Relaxed surfaces of Na3CuF6 (R-3)

Miller indices refer to the conventional cell with roughly a = 11.2 Å, c = 13.4 Å. A slab's termination, or an adsorbate's site, needn't be the most stable one. Unless it was free, the lattice is the bulk crystal's, which may come from another functional.

A (4-1-32) slab (20 Cu, 120 F and 60 Na atoms, net moment 20 μB), relaxed in r2SCAN+U with the first 74 atoms held:
200
Lattice="7.8885 0 0 0.5276 24.8146 0 0 0 27.3208" pbc="T T F"
Na 5.997 8.396 11.652
Na 6.685 21.161 11.71
Cu 3.944 2.55 11.757
Na 7.889 2.55 11.757
Na 1.731 8.753 11.804
Cu 4.208 14.957 11.757
Na 8.152 14.957 11.757
Na 2.419 21.518 11.863
F 5.733 2.706 12.334
F 2.441 15.399 12.286
F 1.02 23.433 12.306
F 1.846 6.532 12.423
F 8.012 11.286 12.391
F 4.871 16.617 12.371
F 3.471 4.151 12.635
Na 6.106 12.562 12.641
F 3.944 23.229 12.604
F 4.438 11.04 12.714
F 0.284 4.428 12.841
Na 5.707 0.271 12.916
F 6.404 19.182 12.903
Na 4.01 6.289 13.01
Cu 7.954 6.289 13.01
F 7.818 16.842 13.002
Na 4.274 18.696 13.01
Cu 8.218 18.696 13.01
F 0.73 20.55 13.019
Na 2.313 12.307 13.105
F 2.144 18.211 13.118
F 7.736 8.15 13.18
F 3.583 1.538 13.307
Na 1.914 0.015 13.38
F 4.549 8.427 13.386
F 4.604 14.164 13.417
F 7.896 1.292 13.63
F 6.175 6.046 13.598
F 3.677 20.776 13.65
F 2.287 9.872 13.687
F 7.528 13.959 13.715
F 6.107 21.993 13.735
Na 6.289 3.825 14.217
Na 6.129 15.875 14.158
Cu 4.076 10.028 14.264
Na 8.02 10.028 14.264
Na 1.863 16.231 14.311
Cu 4.34 22.435 14.264
Na 8.284 22.435 14.264
Na 2.023 4.181 14.369
F 0.624 6.097 14.813
F 5.865 10.184 14.841
F 2.573 22.878 14.792
F 1.977 14.011 14.93
F 8.144 18.764 14.897
F 5.003 24.095 14.878
F 3.548 5.893 15.111
F 3.603 11.629 15.141
Na 6.238 20.041 15.148
F 4.57 18.519 15.221
F 0.416 11.906 15.347
F 6.008 1.846 15.41
Na 5.839 7.749 15.423
Na 3.878 1.36 15.517
Cu 7.823 1.36 15.517
F 0.334 3.214 15.525
Na 4.142 13.767 15.517
Cu 8.086 13.767 15.517
F 7.95 24.321 15.509
F 1.749 0.875 15.624
Na 2.445 19.786 15.611
F 7.868 15.629 15.687
F 3.715 9.016 15.814
Na 2.046 7.494 15.886
F 4.681 15.906 15.893
F 4.736 21.642 15.923
F 2.03 16.131 7.474
F 3.929 8.704 7.741
F 4.743 20.985 7.727
F 0.39 14.277 7.813
Na 3.931 3.995 7.931
F 0.541 5.503 7.923
Na 4.223 16.299 7.909
F 6.154 4.176 7.992
Cu 8.202 16.051 7.994
F 8.036 17.814 7.997
F 7.515 1.962 8.103
F 1.863 3.21 8.109
Cu 7.953 3.76 8.185
F 4.125 11.482 8.272
Na 3.083 22.424 8.318
Na 2.306 10.07 8.421
F 4.296 13.443 8.429
F 6.433 15.88 8.369
F 4.743 18.305 8.471
F 4.785 24.003 8.456
F 3.578 5.99 8.577
Na 5.909 9.944 8.551
F 8.099 10.986 8.592
Na 6.189 22.298 8.685
F 7.877 23.733 8.677
F 2.566 20.074 8.769
F 5.905 7.438 8.945
Na 5.886 0.675 9.02
Na 0.191 7.277 9.219
Na 6.492 13.628 9.151
Na 0.49 19.662 9.177
Na 1.503 1.243 9.263
Cu 4.05 7.647 9.28
Na 2.243 14.112 9.346
Cu 4.37 19.948 9.25
F 2.218 7.993 9.655
F 6.228 20.087 9.739
F 0.874 15.914 9.947
F 2.27 23.895 9.935
F 7.938 3.969 10.006
Na 5.856 5.216 10.062
F 3.862 15.756 10.068
F 4.247 3.596 10.187
F 4.501 9.245 10.204
F 4.135 21.591 10.221
F 0.672 21.73 10.276
F 6.248 11.623 10.351
F 0.549 13.028 10.438
Na 6.048 17.636 10.39
F 7.664 9.322 10.489
Cu 8.071 11.18 10.485
Na 4.091 11.384 10.545
Cu 8.38 23.598 10.486
Na 2.378 5.008 10.637
F 2.001 10.75 10.594
Na 4.381 23.774 10.583
F 7.589 0.641 10.662
F 3.979 18.967 10.832
F 4.508 0.997 10.862
F 4.32 6.683 10.91
Na 2.325 17.333 10.887
F 6.568 23.319 10.96
F 0.403 18.622 11.12
F 2.162 2.31 11.175
F 7.367 6.473 11.221
F 3.44 13.327 11.216
F 5.957 14.463 11.213
F 3.374 3.498 15.983
F 6.3 13.513 16.093
F 0.618 9.271 16.24
F 2.444 17.348 16.208
F 7.776 21.478 16.164
F 5.726 4.753 16.276
Na 7.867 5.033 16.614
Na 8.127 17.423 16.704
Na 6.341 23.172 16.74
Cu 3.949 5.114 16.777
Na 2.007 11.141 16.763
Na 6.376 11.302 16.762
Cu 4.233 17.512 16.78
Na 2.009 23.634 16.864
F 7.513 7.056 17.194
F 2.132 5.325 17.297
F 7.779 1.476 17.415
F 4.45 6.838 17.402
F 0.729 13.597 17.352
F 6.016 17.542 17.426
F 0.776 19.319 17.424
F 2.227 21.469 17.454
Na 1.829 2.756 17.56
F 6.158 9.23 17.614
F 3.788 13.752 17.631
F 3.82 19.125 17.657
F 3.797 1.82 17.842
Na 5.662 15.176 17.929
Na 5.887 2.774 18.035
Cu 7.934 8.725 17.973
Na 3.992 8.965 18.047
Cu 0.45 21.077 17.959
Na 4.359 21.205 18.093
F 1.856 8.157 18.239
F 6.53 20.637 18.344
F 8.085 22.912 18.309
Na 2.06 15.15 18.41
F 3.767 16.608 18.373
F 4.392 4.485 18.494
F 0.443 10.484 18.496
F 3.542 11.127 18.457
F 4.908 23.234 18.501
F 7.623 4.473 18.725
Na 6.062 6.08 18.748
Cu 3.965 0.213 18.774
F 5.883 12.287 18.783
F 2.615 24.8 18.755
F 0.637 16.864 18.881
Na 2.196 18.43 18.948
Na 1.154 6.192 19.087
Cu 4.108 12.774 19.137
Na 7.108 18.635 19.084
Na 7.763 0.046 19.199
F 5.694 0.743 19.29
Na 8.136 12.469 19.285
F 7.465 7.845 19.585
F 0.947 20.373 19.647
F 2.382 13.144 19.757
F 4.807 14.239 19.977

A (3-1-24) slab (20 Cu, 120 F and 60 Na atoms, net moment 16 μB), relaxed in r2SCAN+U with the first 76 atoms held:
200
Lattice="7.8885 0 0 -0.2638 25.0691 0 0 0 27.0905" pbc="T T F"
Na 5.575 3.567 11.432
F 5.469 10.506 11.47
Na 5.579 15.826 11.544
Cu 3.68 9.926 11.619
Na 7.625 9.926 11.619
Cu 3.549 22.461 11.619
Na 7.493 22.461 11.619
Na 1.782 4.027 11.694
F 1.892 9.347 11.767
Na 1.786 16.285 11.805
F 5.316 21.926 12.054
F 7.291 6.149 12.232
F -0.112 18.522 12.237
F 4.343 5.516 12.449
F 5.744 13.569 12.372
F 3.945 24.11 12.435
F 3.075 18.312 12.511
Na 1.628 20.047 12.504
F 1.582 0.552 12.608
F 6.869 24.405 12.643
F 3.319 11.462 12.652
F 7.485 15.558 12.817
Na 3.746 1.135 12.859
Cu 7.691 1.135 12.859
Na 1.336 7.449 12.861
F 7.633 11.782 12.902
Na 3.615 13.67 12.859
Cu 7.559 13.67 12.859
Na 5.893 19.89 12.858
F 5.911 1.719 13.111
F 0.36 2.935 13.076
F 3.91 15.877 13.067
Na 5.601 7.292 13.215
F 4.154 9.027 13.208
F 3.285 3.23 13.284
F 1.485 13.77 13.346
F 2.886 21.824 13.27
F 7.341 8.817 13.482
F -0.062 21.19 13.487
F 1.914 5.413 13.665
Na 5.443 11.054 13.913
F 5.337 17.993 13.952
Na 5.447 23.313 14.025
Cu 3.68 4.879 14.1
Na 7.625 4.879 14.1
Cu 3.549 17.413 14.1
Na 7.493 17.413 14.1
Na 1.65 11.514 14.175
F 1.76 16.834 14.248
Na 1.654 23.772 14.287
F 5.447 4.344 14.535
F 0.02 0.94 14.718
F 7.159 13.636 14.713
F 4.076 6.527 14.916
F 4.211 13.003 14.93
F 5.612 21.056 14.854
F 3.207 0.73 14.992
Na 1.759 2.465 14.985
F 7.001 6.822 15.124
F 1.45 8.039 15.089
F 3.187 18.949 15.133
Na 6.025 2.308 15.339
Na 3.615 8.622 15.341
Cu 7.559 8.622 15.341
Na 1.204 14.936 15.342
Na 3.483 21.157 15.341
Cu 7.427 21.157 15.341
F 7.353 23.045 15.298
F 7.501 19.269 15.383
F 3.778 23.364 15.548
F 5.779 9.206 15.592
F 0.228 10.422 15.557
Na 5.47 14.779 15.696
F 4.022 16.514 15.689
F 3.018 4.242 15.751
F 3.153 10.717 15.765
F 5.902 23.459 7.343
F 1.409 11.025 7.407
F 3.475 3.644 7.625
F 4.038 16.043 7.642
F 7.503 9.32 7.724
Na 3.603 11.337 7.817
F -0.141 21.856 7.836
Na 3.772 23.945 7.849
F 7.777 0.331 7.869
F 3.534 8.594 7.946
Cu 7.577 11.085 7.893
Cu 7.597 23.631 7.89
Na 5.335 5.024 8.044
F 7.584 12.863 7.968
Na 1.966 17.598 8.093
F 3.755 20.994 8.072
F 4.118 0.97 8.203
F 3.658 6.64 8.224
F 3.712 19.028 8.195
F 5.799 11.065 8.264
F 1.495 23.712 8.253
F 3.209 13.393 8.403
F 7.583 18.7 8.44
Na 1.995 5.069 8.467
F -0.035 5.941 8.468
Na 5.493 17.589 8.477
F 1.77 15.582 8.937
Na 7.654 2.307 9.038
F 5.607 3.068 9.044
Na 5.665 8.596 9.039
Cu 3.78 2.529 9.127
Na 7.593 14.851 9.109
Cu 3.588 15.052 9.174
Na 5.781 21.444 9.176
Na 1.75 21.517 9.184
Na 1.59 9.063 9.308
F 1.948 2.131 9.368
F 5.395 14.526 9.519
F 0.213 11.003 9.862
F 4.16 23.1 9.93
F 7.045 23.541 9.854
F 5.781 6.043 9.971
F 3.223 10.79 9.981
F 3.453 4.139 10.141
Na 1.815 12.561 10.133
F 4.003 16.675 10.107
F 7.044 16.863 10.136
F 1.534 18.159 10.236
Na 1.485 0.016 10.303
Cu 7.596 6.115 10.339
F 7.547 8.014 10.276
Na 6.027 12.406 10.314
Cu 7.629 18.663 10.327
F 7.744 4.229 10.442
F 5.821 19.241 10.425
Na 3.735 6.324 10.531
Na 3.659 18.786 10.463
F 0.199 20.504 10.509
F 4.219 1.622 10.746
F 1.573 6.218 10.658
F 4.135 8.398 10.665
Na 5.452 24.903 10.717
F 3.042 14.323 10.845
F 3.123 20.804 10.874
F 7.473 1.309 10.987
F 0.054 13.692 10.996
F 1.793 23.011 11.156
F 1.357 21.294 15.74
F 0.121 3.934 16.022
F 7.323 16.478 16.044
F 1.766 12.909 16.185
F 5.526 0.356 16.308
Na 7.367 12.213 16.372
Na 5.664 5.569 16.531
Na 5.528 18.143 16.479
Na 1.383 18.172 16.499
Na 7.408 24.782 16.468
Cu 3.547 12.354 16.605
Cu 3.473 24.931 16.594
Na 1.573 5.639 16.919
F 1.691 24.353 16.88
F 5.279 11.768 17.044
F 7.717 8.5 17.228
F 7.067 14.167 17.227
F 7.113 21.28 17.212
F -0.012 1.672 17.289
F 5.762 3.247 17.334
F 4.042 13.985 17.44
F 1.412 15.496 17.538
F 3.34 1.41 17.612
Na 1.538 10.095 17.57
F 3.593 21.59 17.705
F 3.543 9.075 17.793
Na 5.765 9.733 17.813
Na 1.374 22.294 17.753
Cu 7.59 3.434 17.851
Na 3.638 3.542 17.858
Cu 7.468 15.89 17.893
Na 3.5 16.051 17.93
Na 5.522 22.683 17.874
F 7.328 5.273 18.119
F 4.099 5.605 18.149
F 5.654 16.272 18.053
F 2.906 18.066 18.127
F 1.504 3.613 18.305
F 2.856 11.837 18.278
F 0.008 17.645 18.313
F 5.17 19.502 18.268
Cu 3.321 19.854 18.333
F 4.045 24.261 18.262
Na 5.954 0.918 18.545
F 7.633 11.584 18.479
Na 1.169 13.356 18.498
F 1.902 7.097 18.636
Cu 3.752 7.394 18.574
F 7.193 24.207 18.567
Na 1.39 0.75 18.664
Na 5.9 13.161 18.774
Na 7.321 19.654 18.764
F 1.545 20.318 18.791
Na 7.614 7.183 19.035
F 5.518 7.832 19.052
F 7.146 2.678 19.499
F 7.588 14.975 19.524

A (21-34) slab (20 Cu, 120 F and 60 Na atoms, net moment 20 μB), relaxed in r2SCAN+U with the first 75 atoms held:
200
Lattice="7.8885 0 0 0.2638 25.0691 0 0 0 27.1055" pbc="T T F"
Na 1.759 3.041 11.506
Na 6.025 2.665 11.598
Na 3.746 8.96 11.636
Cu 7.691 8.96 11.636
Na 3.878 21.494 11.636
Cu 7.823 21.494 11.636
Na 1.467 15.255 11.674
Na 5.733 14.878 11.766
F 1.617 8.636 12.013
F 3.319 0.289 12.243
F 4.208 13.064 12.199
F 6.043 21.652 12.252
F 4.343 6.913 12.372
Na 5.711 11.318 12.54
F 2.024 17.28 12.509
F 7.633 0.286 12.648
F 7.133 13.08 12.56
F 3.339 19.558 12.618
F 8.041 19.904 12.617
F 5.447 4.545 12.719
F 7.291 7.472 12.742
Na 5.707 24.11 12.69
Cu 3.68 5.216 12.877
Na 7.625 5.216 12.877
Cu 3.812 17.751 12.877
Na 7.757 17.751 12.877
F 0.07 2.961 13.012
F 1.914 5.888 13.034
F 7.617 10.146 13.105
Na 1.918 11.392 13.063
F 7.473 15.598 13.136
F 4.285 15.944 13.135
F 5.601 18.222 13.245
F 0.492 22.422 13.193
Na 1.914 24.184 13.214
F 3.018 3.52 13.381
F 4.042 10.144 13.511
F 1.582 13.85 13.502
F 3.416 22.437 13.554
F 5.744 1.797 13.74
Na 1.891 20.623 13.988
Na 3.615 1.473 14.117
Cu 7.559 1.473 14.117
Na 3.746 14.007 14.117
Cu 7.691 14.007 14.117
Na 6.157 20.247 14.079
Na 5.601 7.391 14.247
Na 1.336 7.768 14.155
F 1.485 1.149 14.494
F 4.076 5.577 14.68
F 5.911 14.165 14.733
F 3.451 17.871 14.724
F 4.475 24.495 14.854
Na 5.579 3.831 15.021
F 7.001 5.593 15.041
F 1.892 9.793 14.99
F 3.207 12.071 15.099
F 7.909 12.417 15.098
F 7.765 17.868 15.13
Na 5.575 16.623 15.171
F 5.579 22.127 15.2
F 7.422 25.054 15.223
Cu 3.68 10.264 15.358
Na 7.625 10.264 15.358
Cu 3.812 22.798 15.358
Na 7.757 22.798 15.358
Na 1.786 3.905 15.544
F 8.091 20.543 15.493
F 2.045 23.47 15.515
F 7.485 2.659 15.586
F 7.341 8.111 15.618
F 4.154 8.457 15.616
F 5.469 10.735 15.726
F 0.36 14.935 15.675
Na 1.782 16.697 15.695
F 3.806 6.202 7.631
F 5.594 20.376 7.64
F 7.504 2.66 7.66
F 2.089 8.155 7.699
F 7.849 10.476 7.693
F 7.825 15.201 7.673
F 3.738 18.589 7.816
Na 7.881 7.415 7.866
Na 7.779 20.004 7.858
F 7.798 22.924 7.884
Cu 3.862 7.938 8.011
Cu 3.824 20.355 8.004
F 3.854 22.142 8.032
F 7.233 5.403 8.223
F 5.681 7.909 8.179
F 3.985 9.716 8.189
F 0.349 17.915 8.153
F 2.025 20.462 8.203
F 7.883 12.349 8.324
F 7.811 24.876 8.252
Na 5.853 1.369 8.402
Na 1.645 13.971 8.388
F 3.983 0.17 8.509
Na 1.539 1.479 8.462
Na 6.086 14.012 8.482
F 3.286 12.44 8.575
F 1.601 3.906 8.804
Na 1.954 10.485 8.864
F 5.974 16.66 8.913
Na 3.74 4.318 8.972
Cu 7.639 3.841 9.112
Na 6.057 10.17 9.076
Cu 7.815 16.406 9.125
Na 3.805 16.682 9.054
Na 5.889 22.488 9.125
Na 1.839 22.709 9.108
F 1.763 16.002 9.438
F 5.779 3.563 9.482
F 3.61 7.542 9.947
F 4.322 14.485 9.878
F 4.17 20.176 9.972
F 2.15 24.774 10.028
F 3.204 2.018 10.113
F 7.787 7.792 10.138
F 5.559 12.17 10.093
F 7.283 20.551 10.064
F 0.067 2.243 10.167
F 7.421 14.805 10.201
Na 5.886 18.754 10.204
Cu 3.669 0.201 10.363
Na 5.747 6.672 10.39
Cu 3.753 12.738 10.376
Na 7.66 0.077 10.499
F 0.243 10.407 10.514
Na 7.787 12.576 10.558
F 1.98 13.316 10.634
Na 2.058 19.087 10.634
F 4.438 23.465 10.626
F 5.488 0.677 10.662
F 7.884 4.873 10.721
Na 1.756 6.538 10.748
F 7.774 17.501 10.676
F 7.548 23.068 10.684
F 3.186 11.008 10.86
F 4.152 17.576 11.034
F 1.718 21.4 11.029
F 3.272 4.823 11.079
F 5.882 9.301 11.23
F 3.113 21.12 15.838
F 1.461 6.378 15.945
F 3.327 14.962 16.039
F 4.175 2.314 16.107
F 5.883 19.363 16.265
Na 3.754 19.176 16.417
Na 3.579 6.626 16.53
Na 1.801 13.276 16.526
Cu 7.585 6.477 16.612
Cu 7.687 19.017 16.617
Na 1.244 0.315 16.709
Na 5.344 0.363 16.669
Na 5.95 12.904 16.656
F 1.638 18.831 16.969
F 3.29 4.579 17.148
F 4.229 17.173 17.125
F 5.802 6.66 17.24
F 3.37 10.307 17.233
F 4.194 23.171 17.172
F 1.812 2.418 17.397
Na 5.654 9.019 17.352
F 7.886 4.829 17.476
Na 1.589 21.275 17.518
F 7.644 22.526 17.502
F 7.698 9.843 17.642
F 5.558 14.943 17.579
F 7.301 17.487 17.659
Na 5.671 21.425 17.71
Na 7.454 2.736 17.843
Cu 3.779 15.474 17.827
Cu 3.603 2.853 17.867
Na 7.712 15.342 17.882
F 1.957 16.051 17.974
F 7.177 0.606 18.057
F 8.007 13.208 18.076
F 5.38 3.376 18.238
F 0.333 7.234 18.204
Na 1.809 8.909 18.204
F 7.518 19.992 18.217
F 3.288 13.745 18.341
F 3.913 1.093 18.404
F 5.866 11.548 18.604
F 3.968 19.757 18.574
Na 1.766 5.485 18.679
F 3.283 7.124 18.663
Cu 7.741 11.423 18.667
Na 5.516 18.163 18.702
Na 4.784 5.422 18.84
Cu 7.659 23.916 18.824
F 1.629 23.974 18.794
Na 2.559 17.993 18.851
Na 3.651 11.727 18.955
Na 3.828 24.177 19.129
F 1.557 11.024 19.308
F 5.95 23.542 19.39
F 3.07 3.697 19.474
F 4.125 16.353 19.478

A (4-1-32) slab (20 Cu, 120 F and 60 Na atoms, net moment 19.3 μB), relaxed in r2SCAN+U with the first 74 atoms held:
200
Lattice="7.8885 0 0 0.5276 24.8146 0 0 0 27.1725" pbc="T T F"
Na 6.289 3.825 11.529
Na 6.129 15.875 11.471
Cu 4.076 10.028 11.576
Na 8.02 10.028 11.576
Na 1.863 16.231 11.623
Cu 4.34 22.435 11.576
Na 8.284 22.435 11.576
Na 2.023 4.181 11.682
F 0.624 6.097 12.125
F 2.573 22.878 12.105
F 5.865 10.184 12.153
F 1.977 14.011 12.242
F 8.144 18.764 12.21
F 5.003 24.095 12.191
F 3.548 5.893 12.423
F 3.603 11.629 12.454
F 4.57 18.519 12.533
Na 6.238 20.041 12.461
F 6.008 1.846 12.723
Na 5.839 7.749 12.735
F 0.416 11.906 12.66
Na 3.878 1.36 12.83
Cu 7.823 1.36 12.83
F 0.334 3.214 12.838
Na 4.142 13.767 12.83
Cu 8.086 13.767 12.83
F 7.95 24.321 12.821
F 1.749 0.875 12.937
Na 2.445 19.786 12.924
F 7.868 15.629 12.999
F 3.715 9.016 13.126
Na 2.046 7.494 13.199
F 4.681 15.906 13.206
F 4.736 21.642 13.236
F 8.028 8.771 13.449
F 6.307 13.524 13.417
F 3.281 3.44 13.469
F 2.419 17.35 13.506
F 7.66 21.438 13.534
F 5.711 4.657 13.554
Na 6.421 11.304 14.036
Na 6.261 23.353 13.978
Cu 3.944 5.099 14.083
Na 7.889 5.099 14.083
Cu 4.208 17.507 14.083
Na 8.152 17.507 14.083
Na 1.995 23.71 14.13
Na 2.155 11.66 14.188
F 2.177 5.542 14.612
F 0.756 13.575 14.632
F 7.749 1.428 14.717
F 4.607 6.759 14.697
F 5.997 17.663 14.66
F 2.109 21.489 14.749
F 3.68 13.371 14.93
F 4.174 1.183 15.04
Na 5.842 2.705 14.967
F 3.735 19.108 14.96
F 6.14 9.324 15.229
Na 5.971 15.227 15.242
F 0.548 19.385 15.167
F 7.554 6.985 15.328
Na 4.01 8.839 15.336
Cu 7.954 8.839 15.336
F 0.466 10.693 15.345
Na 4.274 21.246 15.336
Cu 8.218 21.246 15.336
Na 2.049 2.45 15.431
F 1.881 8.353 15.443
F 8 23.107 15.506
F 3.847 16.495 15.633
F 4.34 4.306 15.743
Na 2.178 14.972 15.705
F 4.813 23.384 15.712
F 4.238 3.677 7.511
F 4.085 16.085 7.547
F 3.823 21.744 7.514
Na 4.058 11.444 7.746
F 0.641 12.963 7.722
F 0.568 21.862 7.734
F 6.272 11.607 7.812
Na 3.961 23.811 7.756
F 7.649 9.411 7.904
F 1.985 10.669 7.892
F 6.278 22.993 7.861
Cu 8.075 11.216 7.985
Na 2.601 5.168 8.095
Cu 7.938 23.46 8.169
F 4.093 0.999 8.279
F 4.333 6.707 8.264
Na 2.554 17.478 8.333
Na 5.858 17.549 8.337
F 3.626 13.412 8.395
F 0.639 18.732 8.432
F 4.129 19.048 8.353
F 2.031 2.789 8.544
Na 5.697 4.983 8.507
F 7.424 6.366 8.504
F 6.876 0.268 8.572
Na 2.318 20.615 8.585
F 1.689 23.912 8.651
Na 5.998 8.174 8.832
F 6.012 14.762 8.758
Na 5.42 20.992 8.814
Cu 3.835 2.668 9.04
Na 8.191 14.766 9.007
Na 7.863 2.308 9.057
Na 1.62 8.739 9.091
Cu 4.178 15.041 9.092
F 5.701 2.768 9.545
F 2.348 15.439 9.489
F 1.825 6.568 9.743
F 8.078 11.413 9.809
Na 6.017 12.651 9.908
F 3.639 4.316 9.981
F 4.375 11.056 10.001
F 4.652 16.635 10.016
F 4.09 23.394 9.964
F 0.226 4.379 10.122
F 6.425 19.217 10.1
Na 5.293 0.342 10.235
F 7.747 16.904 10.171
Cu 7.945 6.255 10.312
Cu 8.248 18.753 10.305
Na 3.939 6.473 10.4
F 0.869 20.569 10.409
F 7.686 8.111 10.48
Na 2.518 12.513 10.451
F 2.148 18.214 10.516
Na 4.253 18.722 10.468
Na 1.98 0.038 10.72
F 3.458 1.742 10.672
F 4.647 8.475 10.685
F 4.431 14.083 10.725
F 6.133 5.975 10.793
F 3.749 20.822 10.847
F 0.047 1.24 10.95
F 2.294 9.766 10.999
F 7.509 13.964 11.035
F 6.111 22.016 10.992
F 6.426 20.997 15.895
F 2.033 0.045 16.015
F 7.299 4.194 16.002
F 3.582 10.921 15.957
F 0.744 16.711 15.998
F 5.936 12.227 16.084
Na 7.719 0.092 16.538
Na 5.901 5.969 16.466
Na 0.281 12.498 16.509
Cu 3.821 0.19 16.599
Cu 4.149 12.599 16.599
Na 2.146 18.543 16.568
Na 6.52 18.794 16.594
Na 1.572 6.344 16.671
F 7.706 14.523 17.076
F 5.599 0.226 17.248
F 0.28 2.038 17.249
F 7.848 8.883 17.22
F 2.381 12.93 17.207
F 4.695 14.304 17.213
F 0.838 21.118 17.174
F 1.726 4.196 17.325
F 6.265 16.692 17.323
F 3.391 1.834 17.448
F 3.887 21.259 17.445
Na 6.278 10.451 17.67
Cu 8.04 16.25 17.745
Cu 7.828 3.794 17.8
F 4.051 6.306 17.763
Na 5.776 22.638 17.753
Na 3.878 3.983 17.862
Na 4.148 16.423 17.895
F 1.982 15.795 18.054
F 6.016 3.367 18.204
F 7.501 5.622 18.169
F 0.474 18.059 18.168
F 3.87 24.124 18.191
F 4.612 11.863 18.273
F 3.677 18.62 18.272
Na 2.175 22.644 18.273
F 5.43 8.328 18.534
F 7.853 11.998 18.616
F 5.993 19.836 18.588
Na 1.756 1.154 18.75
Cu 3.687 7.821 18.7
Na 6.236 13.582 18.678
F 0.751 24.391 18.706
F 1.962 7.293 18.767
Na 6.649 1.33 18.912
Na 2.414 11.246 18.886
Na 7.632 7.617 18.98
Cu 4.209 20.276 18.95
Na 1.317 13.939 19.117
Na 8.247 19.969 19.103
F 7.533 15.501 19.395
F 0.438 3.084 19.482
F 3.278 9.321 19.554
F 2.48 20.631 19.571
F 4.878 21.758 19.792
F 2.616 12.811 20.39
